Relaxed structures from a DFT study of the midpoint of the slip by 1/2[1-11] on (110) in a random bcc Mo0.5Nb0.5 alloy

They can include metastable forms and reference structures, such as a clean host or a free molecule. Learned potentials proposed many of the starting structures, and made any amorphous part.

The alloy (36 Mo and 36 Nb atoms), relaxed in r2SCAN with the slip held at 50% of its length:
72
Lattice="7.4376 -5.2592 0 1.8594 10.5184 0 -1.3946 0 13.8946" pbc="T T T"
Nb 7.93 1.34 1.247
Nb 1.403 3.918 1.246
Nb 6.896 3.96 1.179
Nb 6.048 6.614 1.248
Nb 2.396 9.182 1.225
Mo 7.013 -3.948 1.269
Mo 3.322 -1.286 1.311
Mo 6.033 -1.332 1.335
Mo 2.297 1.296 1.283
Nb 5.058 1.317 1.267
Mo 4.129 3.966 1.338
Mo 3.275 6.576 1.303
Mo 6.984 -0.022 3.546
Mo 3.226 2.655 3.526
Nb 7.926 5.285 3.541
Mo 5.106 -2.625 3.603
Nb 1.408 -0.036 3.561
Nb 4.19 -0.038 3.584
Nb 0.453 2.649 3.594
Nb 6.063 2.608 3.55
Mo 2.281 5.278 3.571
Nb 5.084 5.294 3.572
Mo 1.43 7.874 3.56
Mo 4.194 7.889 3.565
Mo 6.056 -1.334 5.846
Nb 5.115 1.272 5.845
Nb 7.903 1.295 5.833
Nb 4.144 3.932 5.826
Mo 1.374 3.955 5.826
Nb 6.997 3.988 5.849
Nb 3.273 6.612 5.822
Mo 6.077 6.622 5.841
Mo 2.325 9.205 5.848
Mo 6.953 -3.95 5.855
Mo 3.239 -1.363 5.854
Nb 2.289 1.299 5.851
Mo 5.116 -2.645 8.1
Mo 1.372 -0.018 8.123
Nb 4.199 -0.037 8.119
Mo 6.955 -0.037 8.145
Nb 0.422 2.61 8.099
Nb 2.265 5.272 8.104
Nb 5.127 5.288 8.116
Mo 7.932 5.268 8.117
Mo 1.41 7.916 8.096
Mo 4.185 7.923 8.11
Nb 3.244 2.624 8.177
Nb 6.081 2.601 8.16
Nb 3.265 -1.298 10.389
Mo 6.051 -1.324 10.375
Mo -0.473 1.315 10.398
Mo 2.308 1.291 10.389
Mo 5.104 1.324 10.429
Nb 1.398 3.897 10.443
Mo 4.215 3.931 10.415
Mo 6.971 3.958 10.381
Nb 0.45 6.603 10.394
Nb 3.271 6.568 10.393
Nb 6.089 6.554 10.396
Nb 2.285 9.236 10.381
Mo 6.076 2.642 12.627
Mo 7.897 5.244 12.645
Mo 5.2 5.255 12.634
Nb 5.183 -2.656 12.742
Mo 1.327 0.047 12.706
Nb 4.159 -0.008 12.722
Nb 6.978 -0.028 12.676
Mo 0.497 2.561 12.679
Nb 3.269 2.663 12.71
Mo 1.297 7.901 12.687
Nb 4.108 7.941 12.732
Nb 2.382 5.299 12.768

The alloy (36 Mo and 36 Nb atoms), relaxed in r2SCAN with the slip held at 50% of its length:
72
Lattice="7.4376 -5.2592 0 1.8594 10.5184 0 0.4649 -1.3148 13.8902" pbc="T T T"
Nb 1.873 -1.293 1.045
Mo 4.672 -1.253 1.035
Mo 7.462 -1.35 1.087
Mo 0.923 1.327 1.072
Mo 3.704 1.255 1.059
Nb 6.491 1.345 1.095
Nb 2.813 3.853 1.134
Mo 5.561 3.973 1.088
Nb 8.324 3.976 1.077
Nb 1.917 6.58 1.117
Mo 4.662 6.557 1.143
Nb 5.54 -3.887 1.151
Nb 3.302 -1.384 3.523
Nb 6.064 -1.342 3.522
Nb 2.31 1.359 3.54
Mo 5.066 1.367 3.528
Mo 6.969 -3.951 3.594
Nb 7.915 1.284 3.556
Mo 1.384 3.943 3.565
Mo 4.142 3.971 3.592
Nb 6.918 4.007 3.552
Mo 3.308 6.524 3.593
Mo 6.05 6.563 3.634
Nb 2.354 9.21 3.554
Mo 7.911 -2.649 5.848
Nb 4.142 -0.011 5.84
Nb 6.971 -0.044 5.85
Mo 3.219 2.644 5.841
Nb 6.007 2.616 5.834
Nb 5.138 5.291 5.847
Mo 5.106 -2.674 5.862
Mo 1.376 -0.004 5.858
Nb 8.856 2.67 5.867
Nb 2.318 5.239 5.864
Mo 7.947 5.303 5.866
Mo 4.192 7.893 5.878
Mo 6.974 -3.961 8.103
Mo 3.229 -1.33 8.127
Nb 6.054 -1.345 8.116
Nb 2.277 1.294 8.099
Nb 4.126 3.953 8.12
Nb 6.995 3.967 8.129
Mo 3.271 6.603 8.115
Mo 6.048 6.606 8.121
Mo 2.357 9.209 8.133
Nb 5.102 1.307 8.173
Nb 7.941 1.289 8.178
Mo 1.372 3.913 8.156
Nb 5.132 -2.616 10.375
Mo 7.917 -2.633 10.375
Mo 1.388 -0.007 10.408
Mo 4.158 -0.026 10.393
Nb 3.245 2.581 10.446
Mo 6.075 2.622 10.433
Mo 8.823 2.646 10.423
Nb 5.138 5.249 10.393
Nb 7.952 5.233 10.409
Nb 2.307 5.294 10.418
Nb 4.145 7.913 10.411
Mo 6.966 0.026 10.453
Nb 7.023 -3.961 12.683
Mo 3.231 -1.261 12.66
Nb 6.028 -1.305 12.67
Mo 2.324 1.264 12.682
Nb 5.114 1.323 12.698
Mo 7.921 1.341 12.67
Nb 1.395 3.916 12.714
Mo 6.993 3.91 12.69
Nb 4.212 3.982 12.727
Mo 3.216 6.611 12.691
Nb 6.028 6.578 12.715
Mo 2.325 9.203 12.681

The alloy (36 Mo and 36 Nb atoms), relaxed in r2SCAN with the slip held at 50% of its length:
72
Lattice="7.4376 -5.2592 0 1.8594 10.5184 0 -0.4649 1.3148 13.89" pbc="T T T"
Nb 8.342 3.961 1.05
Mo 4.655 -1.299 1.112
Mo 7.425 -1.329 1.139
Mo 0.952 1.332 1.081
Mo 3.696 1.296 1.12
Nb 6.481 1.325 1.076
Nb 2.794 3.922 1.091
Mo 5.572 3.963 1.073
Nb 1.889 6.591 1.098
Mo 4.671 6.556 1.083
Nb 7.445 6.594 1.079
Nb 3.738 9.21 1.067
Mo 3.679 5.262 3.34
Mo 2.838 7.832 3.336
Mo 5.6 7.878 3.306
Mo 6.485 -2.635 3.406
Nb 7.444 2.604 3.363
Nb 1.808 2.672 3.419
Mo 4.623 2.691 3.352
Mo 0.925 5.257 3.38
Nb 6.466 5.289 3.352
Nb 1.909 10.509 3.408
Nb 2.835 -0.029 3.463
Nb 5.59 0.001 3.463
Mo 5.125 -2.563 5.834
Nb 6.054 2.546 5.802
Mo 2.293 5.229 5.821
Nb 5.042 5.261 5.795
Nb 7.897 5.331 5.838
Nb 1.42 7.858 5.83
Nb 4.205 7.988 5.78
Mo 7.031 -0.07 5.897
Mo 4.196 -0.043 5.943
Mo 1.387 0.066 5.931
Mo 0.42 2.611 5.888
Nb 3.238 2.577 5.86
Mo 3.25 -1.29 8.136
Mo 6.054 -1.341 8.148
Nb 5.141 1.281 8.146
Nb 1.367 3.916 8.14
Nb 3.199 6.589 8.105
Nb 6.048 6.604 8.116
Mo 2.321 9.239 8.117
Mo 6.981 -3.927 8.159
Mo 2.296 1.304 8.164
Mo 7.895 1.279 8.156
Nb 4.189 3.936 8.179
Nb 7.005 3.915 8.17
Nb 5.156 -2.655 10.423
Nb 1.358 0.025 10.419
Nb 4.203 0.015 10.402
Mo 6.989 -0.007 10.402
Mo 0.462 2.62 10.44
Mo 3.237 2.603 10.419
Mo 5.143 5.25 10.426
Mo 7.888 5.276 10.418
Nb 1.374 7.925 10.403
Nb 4.204 7.879 10.384
Mo 6.036 2.654 10.456
Nb 2.322 5.212 10.459
Mo 6.989 -3.955 12.688
Nb 3.24 -1.3 12.723
Nb 6.097 -1.32 12.709
Nb 5.091 1.321 12.712
Nb 7.889 1.289 12.712
Mo 2.313 1.364 12.702
Mo 1.388 3.893 12.717
Nb 4.179 3.949 12.72
Mo 6.99 3.971 12.668
Mo 6.062 6.537 12.685
Nb 3.275 6.615 12.71
Mo 2.297 9.239 12.691

The alloy (36 Mo and 36 Nb atoms), relaxed in r2SCAN with the slip held at 50% of its length:
72
Lattice="7.4376 -5.2592 0 1.8594 10.5184 0 1.3946 0 13.8942" pbc="T T T"
Mo 4.655 -1.308 1.116
Mo 7.436 -1.33 1.138
Mo 0.949 1.336 1.075
Mo 3.699 1.301 1.116
Nb 6.488 1.33 1.071
Nb 2.806 3.928 1.098
Mo 5.57 3.963 1.098
Nb 8.335 3.955 1.072
Nb 1.898 6.59 1.118
Mo 4.662 6.559 1.121
Nb 7.435 6.596 1.093
Nb 3.729 9.201 1.078
Mo 5.584 7.891 3.348
Mo 6.503 -2.622 3.387
Nb 2.797 -0.021 3.388
Nb 5.569 -0.026 3.385
Mo 8.37 -0.02 3.362
Nb 7.445 2.599 3.389
Nb 1.851 2.652 3.399
Mo 4.629 2.652 3.356
Mo 3.702 5.266 3.377
Nb 6.478 5.288 3.379
Nb 9.32 5.281 3.372
Mo 2.831 7.871 3.396
Mo 7.431 -1.361 5.623
Nb 4.694 6.631 5.65
Mo 7.462 6.643 5.642
Mo 4.677 -1.347 5.687
Mo 0.883 1.317 5.7
Nb 3.672 1.295 5.691
Nb 6.516 1.265 5.689
Nb 5.502 3.935 5.675
Mo 2.716 3.958 5.676
Nb 8.397 3.975 5.7
Nb 1.887 6.527 5.664
Mo 3.767 9.213 5.671
Mo 7.881 -2.664 8.119
Mo 5.092 -2.594 8.119
Mo 1.437 -0.01 8.135
Nb 6.998 -0.048 8.123
Nb 3.182 2.605 8.139
Nb 5.044 5.284 8.138
Nb 7.93 5.295 8.124
Mo 4.204 7.946 8.13
Mo 4.152 -0.012 8.162
Nb 6.043 2.621 8.173
Nb 8.902 2.604 8.17
Mo 2.317 5.22 8.178
Nb 7.023 -3.973 10.424
Nb 3.219 -1.287 10.444
Nb 6.061 -1.294 10.411
Mo 8.836 -1.318 10.405
Mo 5.088 1.297 10.436
Mo 7.016 3.923 10.446
Mo 9.759 3.956 10.443
Nb 3.231 6.608 10.425
Nb 6.071 6.557 10.403
Mo 2.315 1.312 10.454
Mo 7.89 1.341 10.471
Nb 4.177 3.899 10.464
Nb 5.1 -2.619 12.739
Nb 7.951 -2.64 12.712
Mo 1.408 -0.01 12.7
Nb 6.953 0.007 12.71
Mo 4.176 0.051 12.704
Mo 3.244 2.586 12.722
Nb 6.036 2.637 12.721
Mo 8.852 2.652 12.69
Nb 2.312 5.236 12.724
Mo 7.918 5.22 12.701
Nb 5.139 5.299 12.727
Mo 4.158 7.923 12.714

The alloy (36 Mo and 36 Nb atoms), relaxed in r2SCAN with the slip held at 50% of its length:
72
Lattice="7.4376 -5.2592 0 1.8594 10.5184 0 -1.3946 0 13.8875" pbc="T T T"
Nb 5.573 -3.914 1.1
Nb 1.87 -1.32 1.086
Mo 4.655 -1.313 1.12
Mo 7.44 -1.337 1.147
Mo 0.95 1.338 1.085
Mo 3.702 1.296 1.126
Nb 6.491 1.323 1.088
Nb 2.806 3.926 1.115
Mo 5.566 3.972 1.118
Nb 8.336 3.961 1.087
Nb 1.897 6.588 1.133
Mo 4.657 6.564 1.137
Mo 3.72 -2.621 3.366
Mo 6.496 -2.62 3.408
Nb 0.019 0.039 3.384
Nb 2.797 -0.019 3.395
Nb 5.577 -0.034 3.401
Mo 4.64 2.644 3.37
Nb 7.446 2.598 3.397
Nb 1.852 2.651 3.421
Mo 0.934 5.227 3.38
Mo 3.705 5.26 3.393
Nb 6.477 5.289 3.399
Mo 2.822 7.879 3.407
Mo 1.871 -1.316 5.65
Nb 4.678 6.594 5.645
Mo 5.595 -3.891 5.662
Mo 4.637 -1.35 5.667
Mo 7.425 -1.323 5.661
Mo 0.89 1.334 5.678
Nb 3.685 1.315 5.692
Nb 6.517 1.268 5.688
Nb 5.546 3.921 5.682
Mo 2.767 3.953 5.665
Nb 8.398 3.976 5.695
Nb 1.878 6.533 5.655
Mo 3.692 -2.606 7.9
Mo 6.442 -2.644 7.949
Mo 0.045 0.045 7.908
Mo 2.72 -0.01 7.926
Nb 1.759 2.609 7.932
Mo 2.867 7.921 7.906
Nb 5.566 -0.046 8.015
Nb 7.56 2.62 8.007
Mo 0.915 5.228 7.968
Nb 3.667 5.236 7.969
Nb 6.566 5.279 7.982
Nb 4.649 2.614 8.078
Nb 3.308 -1.297 10.351
Mo 6.09 -1.344 10.431
Mo -0.414 1.315 10.409
Mo 2.358 1.283 10.418
Nb 1.421 3.906 10.419
Nb 0.374 6.589 10.447
Nb 3.234 6.582 10.385
Nb 6.106 6.56 10.41
Nb 2.252 9.237 10.387
Mo 5.061 1.324 10.526
Mo 6.909 3.943 10.486
Mo 4.233 3.959 10.502
Nb 5.178 -2.651 12.707
Mo 1.388 0.037 12.702
Nb 4.158 -0.006 12.725
Nb 6.97 -0.026 12.727
Mo 0.475 2.577 12.723
Nb 3.235 2.634 12.747
Mo 6.051 2.664 12.732
Mo 5.12 5.242 12.73
Mo 7.924 5.249 12.713
Nb 2.343 5.307 12.732
Mo 1.365 7.931 12.72
Nb 4.166 7.901 12.727

The alloy (36 Mo and 36 Nb atoms), relaxed in r2SCAN with the slip held at 50% of its length:
72
Lattice="7.4376 -5.2592 0 1.8594 10.5184 0 0.4649 -1.3148 13.8865" pbc="T T T"
Nb 5.578 -3.914 1.122
Nb 1.883 -1.323 1.134
Mo 4.68 -1.317 1.141
Mo 7.447 -1.34 1.141
Mo 0.953 1.341 1.111
Mo 3.706 1.306 1.136
Nb 6.481 1.327 1.076
Nb 2.8 3.926 1.103
Mo 5.541 3.98 1.129
Nb 8.328 3.961 1.106
Nb 1.888 6.581 1.145
Mo 4.657 6.558 1.156
Nb 7.455 -5.219 3.407
Mo 3.726 -2.623 3.394
Mo 6.499 -2.619 3.426
Nb 2.802 -0.021 3.403
Nb 5.587 -0.042 3.4
Mo 8.375 -0.032 3.372
Mo 4.636 2.646 3.358
Nb 7.445 2.598 3.4
Nb 1.847 2.651 3.426
Mo 3.693 5.266 3.404
Nb 6.472 5.293 3.416
Mo 2.823 7.876 3.428
Mo 5.6 -3.889 5.69
Mo 4.629 -1.362 5.687
Mo 1.863 -1.317 5.694
Mo 7.442 -1.33 5.674
Mo 0.902 1.314 5.694
Nb 3.684 1.299 5.678
Nb 6.516 1.27 5.676
Nb 5.546 3.929 5.671
Mo 2.768 3.957 5.661
Nb 8.395 3.985 5.707
Nb 1.871 6.548 5.682
Nb 4.668 6.609 5.682
Mo 6.484 -2.629 7.919
Nb 5.586 -0.038 7.944
Nb 1.813 2.617 7.916
Mo 7.458 -5.25 7.952
Mo 3.699 -2.594 7.961
Mo 2.759 -0.025 7.956
Mo 8.357 -0.03 7.978
Nb 4.654 2.614 8
Nb 7.5 2.588 8.002
Nb 3.675 5.273 7.956
Nb 6.526 5.286 7.964
Mo 2.812 7.915 7.967
Nb 5.633 -3.954 10.239
Mo 7.445 -1.316 10.183
Mo 3.693 1.304 10.187
Mo 0.931 1.391 10.186
Nb 4.609 -1.285 10.255
Nb 1.78 -1.241 10.295
Mo 6.516 1.274 10.276
Nb 2.828 3.881 10.254
Mo 5.659 3.87 10.272
Mo 8.36 3.957 10.267
Nb 4.652 6.548 10.305
Nb 1.844 6.592 10.293
Nb 7.078 -4.02 12.68
Nb 6.03 -1.337 12.688
Mo 2.354 1.251 12.673
Nb 5.083 1.342 12.699
Mo 7.865 1.374 12.733
Nb 1.371 3.945 12.674
Mo 6.986 3.935 12.718
Nb 4.214 4.042 12.711
Mo 3.242 -1.302 12.76
Mo 3.211 6.634 12.761
Nb 6.051 6.595 12.763
Mo 2.324 9.141 12.776

The alloy (36 Mo and 36 Nb atoms), relaxed in r2SCAN with the slip held at 50% of its length:
72
Lattice="7.4379 -5.2594 0 1.8595 10.5188 0 -1.3946 0 13.8934" pbc="T T T"
Nb 6.093 -1.284 1.198
Mo 5.124 1.302 1.233
Nb 4.122 3.953 1.237
Nb 6.973 -3.907 1.264
Nb 3.242 -1.356 1.289
Mo 2.349 1.325 1.263
Mo 7.948 1.286 1.254
Mo 1.414 3.945 1.255
Nb 6.975 3.965 1.302
Mo 3.223 6.547 1.343
Mo 5.981 6.587 1.293
Nb 2.316 9.181 1.322
Nb 7.031 -0.022 3.522
Mo 2.304 5.27 3.537
Nb 5.112 -2.673 3.556
Mo 1.382 0.003 3.57
Nb 4.187 0.01 3.56
Mo 0.481 2.622 3.568
Nb 6.055 2.611 3.555
Nb 3.213 2.656 3.553
Nb 5.101 5.282 3.595
Mo 7.949 5.254 3.59
Mo 1.41 7.907 3.585
Mo 4.131 7.901 3.574
Mo 6.967 -3.966 5.807
Nb 2.303 1.316 5.818
Mo 4.165 3.927 5.844
Mo 1.406 3.951 5.828
Nb 6.967 3.965 5.837
Nb 3.274 6.591 5.822
Mo 2.306 9.211 5.839
Nb 3.232 -1.35 5.857
Nb 6.074 -1.314 5.872
Mo 5.112 1.327 5.86
Nb 7.899 1.31 5.851
Mo 6.077 6.583 5.854
Mo 5.101 -2.604 8.118
Nb 1.43 -0.023 8.124
Mo 4.239 0.006 8.126
Nb 3.289 2.61 8.133
Mo 6.074 2.599 8.14
Nb 0.442 2.66 8.104
Nb 7.908 5.25 8.129
Nb 2.263 5.269 8.131
Nb 5.107 5.264 8.078
Mo 1.386 7.885 8.11
Mo 4.192 7.896 8.122
Mo 6.947 0.024 8.16
Nb 3.279 -1.292 10.385
Mo 6.073 -1.281 10.379
Nb -0.426 1.348 10.431
Mo 2.333 1.331 10.398
Mo 5.121 1.287 10.391
Nb 4.2 3.93 10.401
Mo 6.968 3.902 10.401
Mo 1.359 3.963 10.423
Mo 0.419 6.56 10.395
Nb 3.236 6.587 10.409
Nb 6.092 6.581 10.398
Nb 2.276 9.177 10.4
Mo 5.11 -2.584 12.634
Mo 4.256 0.014 12.643
Nb 1.46 0.019 12.713
Mo 6.95 -0.027 12.665
Nb 3.192 2.601 12.675
Nb 6.056 2.597 12.702
Mo 0.383 2.677 12.708
Mo 2.249 5.233 12.677
Nb 5.023 5.293 12.74
Nb 7.892 5.255 12.714
Mo 4.267 7.903 12.699
Nb 1.472 7.809 12.751

The alloy (36 Mo and 36 Nb atoms), relaxed in r2SCAN with the slip held at 50% of its length:
72
Lattice="7.4379 -5.2594 0 1.8595 10.5188 0 0.4649 -1.3149 13.8952" pbc="T T T"
Nb 7.438 -1.252 1.038
Mo 6.486 1.298 1.02
Mo 2.797 3.976 0.981
Mo 5.557 -3.931 1.109
Nb 4.615 -1.314 1.118
Nb 0.962 1.36 1.103
Mo 3.703 1.359 1.06
Nb 5.544 3.941 1.116
Mo 1.89 6.506 1.06
Mo 4.647 6.54 1.098
Nb 1.876 -1.377 1.205
Nb 8.386 3.919 1.158
Nb 7.933 1.311 3.487
Nb 5.081 1.384 3.503
Nb 1.483 3.859 3.477
Mo 4.139 3.999 3.54
Mo 5.983 6.633 3.54
Nb 6.965 -4.022 3.563
Nb 6.052 -1.311 3.571
Mo 2.343 1.231 3.591
Nb 6.933 4.017 3.606
Mo 3.278 6.614 3.561
Mo 2.357 9.168 3.635
Mo 3.245 -1.321 3.655
Mo 3.268 2.637 5.833
Mo 6.024 2.613 5.844
Nb 8.813 2.646 5.847
Nb 5.12 5.284 5.835
Nb 5.106 -2.67 5.88
Nb 7.939 -2.633 5.875
Mo 1.387 -0.018 5.854
Nb 4.182 0.008 5.85
Mo 6.977 0.014 5.861
Nb 2.307 5.253 5.858
Mo 7.931 5.269 5.872
Mo 4.167 7.891 5.865
Mo 6.959 -3.917 8.141
Nb 3.298 -1.341 8.143
Mo 6.106 -1.306 8.131
Nb 2.3 1.344 8.119
Nb 5.152 1.299 8.135
Mo 7.932 1.28 8.139
Nb 4.121 3.952 8.134
Nb 6.962 3.953 8.083
Mo 3.241 6.567 8.119
Mo 6.054 6.583 8.136
Nb 2.326 9.2 8.141
Mo 1.366 3.964 8.166
Nb 5.138 -2.607 10.422
Mo 7.92 -2.599 10.398
Nb 1.429 0.036 10.446
Mo 4.203 0.009 10.41
Mo 6.981 -0.037 10.398
Mo 3.224 2.646 10.43
Nb 6.059 2.62 10.403
Mo 8.825 2.592 10.406
Mo 2.287 5.234 10.408
Nb 5.095 5.277 10.424
Nb 7.944 5.279 10.427
Nb 4.14 7.862 10.405
Mo 1.388 3.942 12.64
Mo 6.961 -3.906 12.695
Nb 3.297 -1.315 12.716
Mo 6.088 -1.332 12.671
Nb 5.075 1.293 12.655
Nb 7.908 1.281 12.669
Mo 2.289 1.374 12.667
Mo 4.149 3.929 12.695
Nb 6.941 3.98 12.726
Nb 3.28 6.512 12.719
Mo 6.057 6.562 12.722
Nb 2.314 9.212 12.705

The alloy (36 Mo and 36 Nb atoms), relaxed in r2SCAN with the slip held at 50% of its length:
72
Lattice="7.4379 -5.2594 0 1.8595 10.5188 0 -0.4649 1.3149 13.8926" pbc="T T T"
Mo 2.782 3.962 1.049
Nb 4.657 -1.349 1.075
Nb 7.475 -1.299 1.06
Nb 0.964 1.33 1.099
Mo 3.737 1.317 1.073
Mo 6.5 1.294 1.069
Nb 5.523 3.962 1.101
Nb 8.354 3.965 1.125
Mo 1.857 6.549 1.083
Mo 4.622 6.575 1.099
Mo 7.423 6.588 1.099
Nb 3.726 9.17 1.121
Mo 2.788 -0.024 3.349
Mo 2.794 7.898 3.339
Nb 6.534 -2.711 3.407
Nb 5.59 0.005 3.378
Mo 1.863 2.558 3.354
Nb 7.417 2.631 3.41
Nb 4.583 2.683 3.381
Nb 1.037 5.201 3.404
Mo 3.699 5.337 3.392
Nb 6.437 5.36 3.401
Mo 5.562 7.972 3.369
Mo 1.909 10.429 3.402
Mo 1.352 0.046 5.83
Nb 4.137 -0.026 5.835
Nb 3.202 2.672 5.835
Nb 7.883 5.271 5.838
Nb 1.418 7.862 5.849
Nb 4.244 7.891 5.786
Mo 5.153 -2.628 5.853
Nb 6.995 0.012 5.87
Mo 0.449 2.606 5.862
Mo 6.03 2.631 5.896
Mo 5.109 5.19 5.881
Mo 2.371 5.284 5.892
Mo 3.268 -1.31 8.125
Nb 2.365 1.281 8.134
Mo 5.169 1.312 8.148
Nb 1.363 3.984 8.138
Nb 3.2 6.593 8.139
Nb 6.042 6.58 8.101
Mo 2.314 9.2 8.117
Nb 6.969 -3.947 8.152
Mo 6.015 -1.278 8.15
Mo 7.873 1.343 8.193
Nb 4.224 3.913 8.168
Mo 7.013 3.903 8.171
Nb 5.15 -2.61 10.422
Nb 1.35 -0.027 10.395
Nb 4.209 0.022 10.421
Mo 6.995 0.03 10.418
Mo 3.277 2.637 10.425
Mo 6.052 2.588 10.424
Nb 0.502 2.669 10.444
Mo 7.892 5.221 10.408
Nb 5.126 5.251 10.417
Mo 1.356 7.863 10.423
Nb 4.161 7.908 10.427
Mo 2.298 5.279 10.455
Nb 6.958 -3.935 12.695
Mo 3.264 -1.323 12.716
Mo 6.049 -1.284 12.706
Nb 2.378 1.323 12.709
Mo 5.173 1.299 12.701
Mo 7.907 1.299 12.678
Nb 4.143 3.926 12.689
Nb 6.966 3.905 12.693
Mo 1.379 3.995 12.687
Mo 3.206 6.566 12.706
Nb 5.996 6.619 12.737
Nb 2.328 9.141 12.716

The alloy (36 Mo and 36 Nb atoms), relaxed in r2SCAN with the slip held at 50% of its length:
72
Lattice="7.4379 -5.2594 0 1.8595 10.5188 0 1.3946 0 13.8928" pbc="T T T"
Nb 4.635 -1.338 1.091
Nb 7.462 -1.291 1.064
Nb 0.949 1.337 1.114
Mo 3.712 1.321 1.105
Mo 6.497 1.29 1.074
Nb 5.542 3.949 1.099
Mo 2.786 3.963 1.067
Nb 8.379 3.95 1.134
Mo 1.874 6.545 1.095
Mo 4.634 6.574 1.125
Mo 7.429 6.59 1.093
Nb 3.723 9.172 1.154
Nb 4.592 2.661 3.349
Nb 6.514 -2.67 3.381
Mo 2.764 0.001 3.371
Nb 5.572 0.019 3.386
Nb 8.431 -0.018 3.368
Mo 1.87 2.627 3.387
Nb 7.455 2.607 3.383
Mo 3.699 5.272 3.37
Nb 6.5 5.285 3.389
Mo 9.337 5.253 3.39
Mo 2.815 7.891 3.406
Mo 5.54 7.892 3.376
Mo 0.908 1.311 5.635
Nb 4.694 6.587 5.649
Mo 3.702 9.213 5.639
Nb 4.605 -1.38 5.662
Nb 7.494 -1.313 5.744
Nb 3.675 1.31 5.66
Mo 6.469 1.31 5.662
Mo 5.539 3.926 5.661
Mo 2.847 3.983 5.65
Nb 8.369 3.969 5.695
Nb 1.851 6.571 5.734
Mo 7.489 6.585 5.652
Mo 5.116 -2.639 8.128
Nb 1.4 -0.001 8.084
Nb 4.276 -0.008 8.137
Nb 6.122 2.583 8.113
Nb 3.183 2.687 8.111
Nb 5.027 5.239 8.132
Nb 7.865 5.285 8.118
Mo 4.184 7.883 8.118
Mo 7.84 -2.618 8.172
Mo 7.058 0.015 8.189
Mo 8.912 2.623 8.207
Mo 2.268 5.268 8.209
Nb 7.008 -3.927 10.428
Nb 3.205 -1.336 10.395
Mo 8.851 -1.285 10.448
Mo 5.135 1.332 10.43
Nb 2.36 1.356 10.436
Nb 6.986 3.929 10.419
Mo 9.764 3.907 10.417
Mo 3.224 6.545 10.446
Nb 6.062 -1.287 10.457
Mo 7.914 1.276 10.452
Mo 4.155 3.959 10.455
Nb 6.018 6.585 10.451
Mo 5.115 -2.636 12.732
Mo 7.905 -2.599 12.717
Nb 1.385 0.008 12.695
Nb 4.223 0.016 12.715
Mo 7.017 -0.009 12.71
Nb 5.998 2.613 12.697
Nb 8.833 2.588 12.697
Mo 3.238 2.679 12.698
Mo 2.335 5.239 12.697
Mo 5.076 5.248 12.72
Nb 7.866 5.3 12.741
Nb 4.195 7.825 12.727

The alloy (36 Mo and 36 Nb atoms), relaxed in r2SCAN with the slip held at 50% of its length:
72
Lattice="7.4379 -5.2594 0 1.8595 10.5188 0 -1.3946 0 13.8859" pbc="T T T"
Mo 5.568 -3.931 1.1
Nb 4.641 -1.346 1.097
Nb 7.466 -1.298 1.081
Nb 0.951 1.329 1.131
Mo 3.713 1.317 1.125
Mo 6.494 1.294 1.089
Mo 2.79 3.958 1.089
Nb 5.535 3.953 1.11
Nb 8.372 3.96 1.139
Mo 1.872 6.552 1.108
Mo 4.634 6.578 1.132
Nb 1.866 -1.342 1.153
Nb 6.502 -2.675 3.394
Mo 3.68 -2.628 3.384
Mo 0.044 -0.001 3.409
Mo 2.779 0 3.395
Nb 5.58 0.016 3.396
Mo 1.869 2.626 3.422
Nb 7.45 2.608 3.387
Nb 4.601 2.659 3.39
Nb 0.983 5.243 3.365
Mo 3.695 5.269 3.379
Nb 6.492 5.289 3.406
Mo 2.821 7.896 3.397
Mo 1.85 -1.303 5.649
Mo 0.924 1.303 5.648
Nb 4.675 6.576 5.639
Mo 5.602 -3.937 5.67
Nb 4.619 -1.346 5.681
Nb 7.46 -1.306 5.721
Nb 3.702 1.321 5.673
Mo 6.507 1.33 5.69
Mo 2.799 3.94 5.665
Mo 5.565 3.92 5.681
Nb 8.361 3.971 5.654
Nb 1.859 6.562 5.666
Mo 3.704 -2.637 7.946
Nb 0.011 0.039 7.919
Nb 6.51 5.224 7.921
Mo 2.801 7.91 7.886
Mo 6.418 -2.6 7.958
Nb 2.827 0.005 7.978
Mo 5.621 -0.009 7.989
Nb 4.748 2.586 8.005
Mo 7.542 2.598 7.968
Nb 1.802 2.664 8.015
Mo 0.883 5.283 8.011
Nb 3.652 5.254 7.956
Nb 3.326 -1.316 10.443
Nb -0.384 1.383 10.413
Nb 4.169 3.933 10.417
Mo 6.949 3.903 10.414
Nb 3.165 6.593 10.413
Nb 6.064 6.578 10.402
Nb 2.283 9.19 10.354
Mo 6.106 -1.291 10.452
Mo 5.123 1.242 10.481
Mo 2.384 1.336 10.452
Mo 1.361 3.986 10.488
Mo 0.384 6.554 10.451
Mo 5.136 -2.615 12.723
Nb 1.442 0.001 12.725
Mo 4.237 -0.024 12.722
Mo 6.987 -0.02 12.722
Nb 3.206 2.619 12.727
Nb 6.025 2.599 12.715
Mo 0.461 2.662 12.724
Mo 2.278 5.263 12.729
Nb 5.064 5.314 12.742
Nb 7.895 5.267 12.694
Nb 1.398 7.841 12.723
Mo 4.185 7.884 12.722
